Relaxed structures: Fm-3m Pd(111) on Pnnm In4Se3(010)

15 cells of Pd(111) on 2 of In4Se3(010), with [10-1] along [001]; the film is strained by +3.7% and −1.2% in the plane and −0.9% along its normal. The learned potential PET-MAD placed the film on the substrate, for up to three pairs of terminations. DFT then relaxed up to 6 Å on each side of the interface, with the rest of the substrate held and the rest of the film rigid, and the same atoms of each slab alone.

The interface (In48Pd90Se36), relaxed in r2SCAN+rVV10:
174
Lattice="-8.1703 0 0 -4.0851 -12.3722 0 0 0 50.4" pbc="T T F"
Se -8.173 -4.223 6.578
Se -4.088 -4.223 6.578
In -8.172 -1.355 6.946
In -4.087 -1.355 6.946
In -6.132 -4.483 8.207
In -2.047 -4.483 8.207
Se -6.128 -1.929 9.252
Se -2.043 -1.929 9.252
In -6.12 -5.865 10.62
In -2.035 -5.865 10.62
Se -10.204 -10.628 11.104
Se -6.119 -10.628 11.104
In -8.171 -1.938 11.08
In -4.086 -1.938 11.08
Se -8.165 -4.492 11.867
Se -4.08 -4.492 11.867
In -10.215 -8.221 12.153
In -6.13 -8.221 12.153
In -8.159 -11.85 12.401
In -4.074 -11.85 12.401
Se -8.17 -8.053 13.907
Se -4.085 -8.053 13.907
In -6.128 -4.882 14.264
In -2.043 -4.882 14.264
Se -6.128 -1.928 14.271
Se -2.043 -1.928 14.271
In -8.17 -10.593 14.869
In -4.085 -10.593 14.869
In -8.17 -1.779 15.942
In -4.085 -1.779 15.942
Se -10.213 -10.444 16.54
Se -6.128 -10.444 16.54
In -10.213 -7.49 16.548
In -6.128 -7.49 16.548
Se -8.17 -4.319 16.904
Se -4.085 -4.319 16.904
In -8.17 -0.316 18.296
In -4.085 -0.316 18.296
In -6.128 -4.196 18.662
In -2.043 -4.196 18.662
Se -8.17 -7.907 18.935
Se -4.085 -7.907 18.935
Se -6.128 -1.721 19.599
Se -2.043 -1.721 19.599
In -8.17 -10.382 19.872
In -4.085 -10.382 19.872
In -10.213 -6.502 20.238
In -6.128 -6.502 20.238
Se -10.213 -10.506 21.629
Se -6.128 -10.506 21.629
Se -8.17 -4.258 21.994
Se -4.085 -4.258 21.994
In -8.17 -1.304 21.986
In -4.085 -1.304 21.986
In -10.213 -7.965 22.591
In -6.128 -7.965 22.591
In -6.128 -4.407 23.664
In -2.043 -4.407 23.664
In -8.17 -11.068 24.27
In -4.085 -11.068 24.27
Se -8.17 -8.114 24.262
Se -4.085 -8.114 24.262
Se -6.128 -1.867 24.627
Se -2.043 -1.867 24.627
In -2.036 -5.598 26.166
In -6.106 -5.503 26.187
In -8.178 -2.022 26.38
In -4.073 -1.998 26.396
Se -10.236 -10.732 26.545
Se -6.192 -10.646 26.766
In -10.294 -8.192 27.21
In -6.147 -8.027 27.301
Se -8.18 -4.39 27.508
Se -4.055 -4.381 27.519
In -4.103 -12.032 27.92
In -8.249 -12.012 27.962
Se -4.078 -8.32 29.119
Se -8.268 -7.977 29.07
In -3.88 -11.141 30.547
In -8.914 -11.517 30.64
In -6.596 -9.338 30.725
In -10.433 -7.089 30.712
Se -5.262 -2.457 30.976
Se -1.249 -1.64 31.019
Pd -10.584 -10.51 32.65
Pd -5.197 -10.499 32.72
Pd -3.827 -8.074 32.745
Pd -1.13 -3.259 32.734
Pd -3.838 -3.208 32.729
Pd -5.26 -0.728 32.684
Pd -7.952 -0.634 32.685
Pd -2.567 -0.612 32.719
Pd -7.882 -10.479 32.791
Pd -9.236 -8.091 32.817
Pd -7.935 -5.662 32.761
Pd -5.199 -5.635 32.767
Pd -2.493 -5.606 32.787
Pd -6.624 -3.238 32.751
Pd -6.527 -7.969 32.886
Pd -10.679 -12.17 34.916
Pd -7.942 -12.184 34.954
Pd -5.226 -12.157 34.978
Pd -9.293 -9.712 35.003
Pd -6.552 -9.69 35.032
Pd -3.826 -9.696 34.968
Pd -2.468 -7.202 35.025
Pd -9.277 -4.714 34.991
Pd -6.57 -4.738 34.998
Pd -3.835 -4.714 35
Pd -7.94 -2.255 34.98
Pd -5.216 -2.266 35.003
Pd -2.489 -2.259 34.977
Pd -7.928 -7.193 35.064
Pd -5.159 -7.188 35.054
Pd -9.305 -11.281 37.195
Pd -6.584 -11.274 37.21
Pd -3.851 -11.265 37.193
Pd -10.656 -8.793 37.217
Pd -7.938 -8.789 37.232
Pd -5.201 -8.786 37.225
Pd -9.293 -6.296 37.235
Pd -6.562 -6.303 37.241
Pd -3.838 -6.293 37.24
Pd -7.928 -3.83 37.215
Pd -5.207 -3.833 37.224
Pd -2.48 -3.827 37.203
Pd -6.577 -1.357 37.201
Pd -3.851 -1.369 37.209
Pd -1.127 -1.359 37.213
Pd -10.662 -10.346 39.425
Pd -7.938 -10.346 39.425
Pd -5.215 -10.346 39.425
Pd -9.3 -7.871 39.425
Pd -6.577 -7.871 39.425
Pd -3.853 -7.871 39.425
Pd -7.938 -5.397 39.425
Pd -5.215 -5.397 39.425
Pd -2.491 -5.397 39.425
Pd -6.577 -2.922 39.425
Pd -3.853 -2.922 39.425
Pd -1.13 -2.922 39.425
Pd -7.938 -0.448 39.425
Pd -5.215 -0.448 39.425
Pd -2.491 -0.448 39.425
Pd -10.661 -11.935 41.617
Pd -7.937 -11.935 41.617
Pd -5.214 -11.935 41.617
Pd -9.299 -9.461 41.617
Pd -6.575 -9.461 41.617
Pd -3.852 -9.461 41.617
Pd -7.937 -6.987 41.617
Pd -5.214 -6.987 41.617
Pd -2.49 -6.987 41.617
Pd -9.299 -4.512 41.617
Pd -6.575 -4.512 41.617
Pd -3.852 -4.512 41.617
Pd -7.937 -2.038 41.617
Pd -5.214 -2.038 41.617
Pd -2.49 -2.038 41.617
Pd -9.295 -11.048 43.841
Pd -6.572 -11.048 43.841
Pd -3.848 -11.048 43.841
Pd -10.657 -8.574 43.841
Pd -7.934 -8.574 43.841
Pd -5.21 -8.574 43.841
Pd -9.295 -6.099 43.841
Pd -6.572 -6.099 43.841
Pd -3.848 -6.099 43.841
Pd -7.934 -3.625 43.841
Pd -5.21 -3.625 43.841
Pd -2.487 -3.625 43.841
Pd -6.572 -1.15 43.841
Pd -3.848 -1.15 43.841
Pd -1.125 -1.15 43.841

The strained slab of Fm-3m Pd(111) alone (Pd90), relaxed in r2SCAN+rVV10:
90
Lattice="-8.1703 0 0 -4.0851 -12.3722 0 0 0 25.6" pbc="T T F"
Pd -10.659 -10.559 7.281
Pd -7.935 -10.56 7.281
Pd -5.212 -10.558 7.282
Pd -9.295 -8.086 7.281
Pd -6.573 -8.085 7.282
Pd -3.85 -8.085 7.281
Pd -7.936 -5.612 7.281
Pd -5.213 -5.61 7.281
Pd -2.49 -5.611 7.282
Pd -6.574 -3.137 7.281
Pd -3.849 -3.136 7.281
Pd -1.127 -3.139 7.281
Pd -7.936 -0.662 7.282
Pd -5.211 -0.662 7.282
Pd -2.488 -0.662 7.282
Pd -10.663 -12.149 9.508
Pd -7.939 -12.148 9.508
Pd -5.215 -12.148 9.507
Pd -9.301 -9.676 9.508
Pd -6.577 -9.674 9.508
Pd -3.853 -9.674 9.507
Pd -7.94 -7.2 9.508
Pd -5.215 -7.199 9.507
Pd -2.491 -7.2 9.507
Pd -9.3 -4.724 9.508
Pd -6.577 -4.725 9.507
Pd -3.853 -4.726 9.508
Pd -7.939 -2.251 9.508
Pd -5.216 -2.25 9.508
Pd -2.493 -2.251 9.508
Pd -9.303 -11.267 11.705
Pd -6.58 -11.267 11.704
Pd -3.856 -11.265 11.704
Pd -10.663 -8.792 11.704
Pd -7.94 -8.792 11.704
Pd -5.217 -8.792 11.704
Pd -9.302 -6.317 11.704
Pd -6.579 -6.317 11.704
Pd -3.855 -6.318 11.704
Pd -7.94 -3.843 11.705
Pd -5.217 -3.843 11.704
Pd -2.494 -3.843 11.705
Pd -6.579 -1.369 11.705
Pd -3.856 -1.369 11.704
Pd -1.132 -1.367 11.704
Pd -10.663 -10.386 13.903
Pd -7.94 -10.386 13.903
Pd -5.216 -10.386 13.903
Pd -9.301 -7.912 13.903
Pd -6.578 -7.912 13.903
Pd -3.855 -7.912 13.903
Pd -7.94 -5.437 13.903
Pd -5.216 -5.437 13.903
Pd -2.493 -5.437 13.903
Pd -6.578 -2.963 13.903
Pd -3.855 -2.963 13.903
Pd -1.131 -2.963 13.903
Pd -7.94 -0.488 13.903
Pd -5.216 -0.488 13.903
Pd -2.493 -0.488 13.903
Pd -10.662 -11.976 16.095
Pd -7.939 -11.976 16.095
Pd -5.215 -11.976 16.095
Pd -9.3 -9.501 16.095
Pd -6.577 -9.501 16.095
Pd -3.853 -9.501 16.095
Pd -7.939 -7.027 16.095
Pd -5.215 -7.027 16.095
Pd -2.492 -7.027 16.095
Pd -9.3 -4.552 16.095
Pd -6.577 -4.552 16.095
Pd -3.853 -4.552 16.095
Pd -7.939 -2.078 16.095
Pd -5.215 -2.078 16.095
Pd -2.492 -2.078 16.095
Pd -9.297 -11.088 18.32
Pd -6.573 -11.088 18.32
Pd -3.85 -11.088 18.32
Pd -10.658 -8.614 18.32
Pd -7.935 -8.614 18.32
Pd -5.212 -8.614 18.32
Pd -9.297 -6.139 18.32
Pd -6.573 -6.139 18.32
Pd -3.85 -6.139 18.32
Pd -7.935 -3.665 18.32
Pd -5.212 -3.665 18.32
Pd -2.488 -3.665 18.32
Pd -6.573 -1.191 18.32
Pd -3.85 -1.191 18.32
Pd -1.126 -1.191 18.32
